Relaxed structures: Fm-3m LaS(100) on R-3m PtCoO2(01-12)

6 cells of LaS(100) on 6 of PtCoO2(01-12), with [011] along [2-1-10]; the film is strained by +1.8% and −1.0% in the plane and +0.0% along its normal. The learned potential PET-MAD placed the film on the substrate, for up to three pairs of terminations. DFT then relaxed up to 6 Å on each side of the interface, with the rest of the substrate held and the rest of the film rigid, and the same atoms of each slab alone.

The strained slab of Fm-3m LaS(100) alone (24 La and 24 S atoms), relaxed in r2SCAN+rVV10:
48
Lattice="8.4461 0 0 0 12.3164 0 0 0 22.4" pbc="T T F"
S 3.534 2.699 6.71
S 7.757 2.699 6.71
S 3.534 6.804 6.71
S 7.757 6.804 6.71
S 3.534 10.909 6.71
S 7.757 10.909 6.71
La 1.422 0.646 6.963
La 5.645 0.646 6.963
La 1.422 4.751 6.963
La 5.645 4.751 6.963
La 1.422 8.857 6.963
La 5.645 8.857 6.963
S 1.424 0.645 9.754
S 5.646 0.645 9.754
La 3.535 2.697 9.752
La 7.759 2.697 9.752
S 1.423 4.75 9.754
S 5.647 4.75 9.754
La 3.535 6.803 9.752
La 7.758 6.803 9.752
S 1.423 8.856 9.754
S 5.647 8.856 9.754
La 3.535 10.908 9.752
La 7.759 10.909 9.752
La 1.425 0.643 12.661
La 5.648 0.643 12.661
S 3.534 2.696 12.652
S 7.758 2.696 12.652
La 1.425 4.748 12.661
La 5.648 4.748 12.661
S 3.534 6.802 12.652
S 7.758 6.802 12.652
La 1.425 8.854 12.661
La 5.648 8.854 12.661
S 3.534 10.907 12.652
S 7.758 10.907 12.652
La 3.533 2.697 15.454
La 7.756 2.697 15.454
La 3.533 6.802 15.454
La 7.756 6.802 15.454
La 3.533 10.908 15.454
La 7.756 10.908 15.454
S 1.421 0.644 15.7
S 5.644 0.644 15.7
S 1.421 4.75 15.7
S 5.644 4.75 15.7
S 1.421 8.855 15.7
S 5.644 8.855 15.7
